Relaxed crystal structures

LaRe4B4 (P42/n), relaxed in r2SCAN:
{"group": "P4_2/n", "origin": 2, "cell": {"a": 7.5, "c": 4.222}, "sites": [["La", "2b", 0.25, 0.25, 0.75], ["Re", "8g", 0.6187, 0.1249, 0.1162], ["B", "8g", 0.5796, 0.0591, 0.6207]]}

ReB2 (P6/mmm), relaxed in r2SCAN:
{"group": "P6/mmm", "cell": {"a": 2.934, "c": 3.477}, "sites": [["Re", "1a", 0, 0, 0], ["B", "2d", "1/3", "2/3", 0.5]]}

LaRe2B2 (Fddd), relaxed in r2SCAN:
{"group": "Fddd", "origin": 2, "cell": {"a": 6.94, "b": 9.32, "c": 9.766}, "sites": [["La", "8a", 0.125, 0.125, 0.125], ["Re", "16g", 0.125, 0.125, 0.4929], ["B", "16f", 0.125, 0.4276, 0.125]]}

YRe4B4 (P42/n), relaxed in r2SCAN:
{"group": "P4_2/n", "origin": 2, "cell": {"a": 7.368, "c": 4.247}, "sites": [["Y", "2b", 0.25, 0.25, 0.75], ["Re", "8g", 0.6176, 0.1219, 0.1121], ["B", "8g", 0.5751, 0.0658, 0.6158]]}

ZrRe4B4 (P42/n), relaxed in r2SCAN:
{"group": "P4_2/n", "origin": 2, "cell": {"a": 7.275, "c": 4.273}, "sites": [["Zr", "2b", 0.25, 0.25, 0.75], ["Re", "8g", 0.6232, 0.1151, 0.1138], ["B", "8g", 0.5646, 0.0734, 0.6175]]}

ScRe3B4 (P63/m), no spin, relaxed in r2SCAN:
{"group": "P6_3/m", "cell": {"a": 7.986, "c": 3.087}, "sites": [["Sc", "2c", "1/3", "2/3", 0.25], ["Re", "6h", 0.3159, 0.2355, 0.25], ["B", "6h", 0.5735, 0.5286, 0.25], ["B", "2b", 0, 0, 0]]}

CaRe3B4 (P63/m), relaxed in r2SCAN:
{"group": "P6_3/m", "cell": {"a": 8.141, "c": 3.095}, "sites": [["Ca", "2c", "1/3", "2/3", 0.25], ["Re", "6h", 0.3071, 0.2385, 0.25], ["B", "6h", 0.57, 0.532, 0.25], ["B", "2b", 0, 0, 0]]}

ZrRe3B4 (P63/m), relaxed in PBE:
{"group": "P6_3/m", "cell": {"a": 8.004, "c": 3.154}, "sites": [["Zr", "2c", "1/3", "2/3", 0.25], ["Re", "6h", 0.3175, 0.2347, 0.25], ["B", "6h", 0.5739, 0.5314, 0.25], ["B", "2b", 0, 0, 0]]}

Re2B3 (R-3m), relaxed in PBE:
{"group": "R-3m", "cell": {"a": 2.942, "c": 19.504}, "sites": [["Re", "6c", 0, 0, 0.2619], ["B", "6c", 0, 0, 0.1495], ["B", "3a", 0, 0, 0]]}

ReB2 (Pmmn), relaxed in PBE:
{"group": "Pmmn", "origin": 2, "cell": {"a": 4.623, "b": 2.903, "c": 4.124}, "sites": [["Re", "2a", 0.25, 0.25, 0.1311], ["B", "4f", 0.0548, 0.25, 0.6224]]}

YRe3B4 (P63/m), relaxed in PBE:
{"group": "P6_3/m", "cell": {"a": 8.163, "c": 3.14}, "sites": [["Y", "2c", "1/3", "2/3", 0.25], ["Re", "6h", 0.3092, 0.2391, 0.25], ["B", "6h", 0.5701, 0.5305, 0.25], ["B", "2b", 0, 0, 0]]}

ReB (P-6m2), relaxed in r2SCAN:
{"group": "P-6m2", "cell": {"a": 2.888, "c": 2.928}, "sites": [["Re", "1a", 0, 0, 0], ["B", "1d", "1/3", "2/3", 0.5]]}

WRe3B5 (P63mc), relaxed in PBE:
{"group": "P6_3mc", "cell": {"a": 2.915, "c": 25.325}, "sites": [["Re", "2b", "1/3", "2/3", 0.0739], ["W", "2b", "1/3", "2/3", 0.1919], ["Re", "2b", "1/3", "2/3", 0.3098], ["Re", "2b", "1/3", "2/3", 0.4256], ["B", "2b", "1/3", "2/3", 0.5135], ["B", "2b", "1/3", "2/3", 0.6306], ["B", "2b", "1/3", "2/3", 0.7533], ["B", "2b", "1/3", "2/3", 0.8679], ["B", "2b", "1/3", "2/3", 0.9859]]}

WRe2B3 (P-62m), relaxed in r2SCAN:
{"group": "P-62m", "cell": {"a": 5.044, "c": 2.951}, "sites": [["W", "1a", 0, 0, 0], ["Re", "2c", "1/3", "2/3", 0], ["B", "3g", 0.3411, 0, 0.5]]}

Re4B5 (P63/mmc), relaxed in r2SCAN:
{"group": "P6_3/mmc", "cell": {"a": 2.895, "c": 24.982}, "sites": [["Re", "4f", "1/3", "2/3", 0.0745], ["Re", "4f", "1/3", "2/3", 0.1915], ["B", "4f", "1/3", "2/3", 0.5144], ["B", "4f", "1/3", "2/3", 0.6333], ["B", "2d", "1/3", "2/3", 0.75]]}
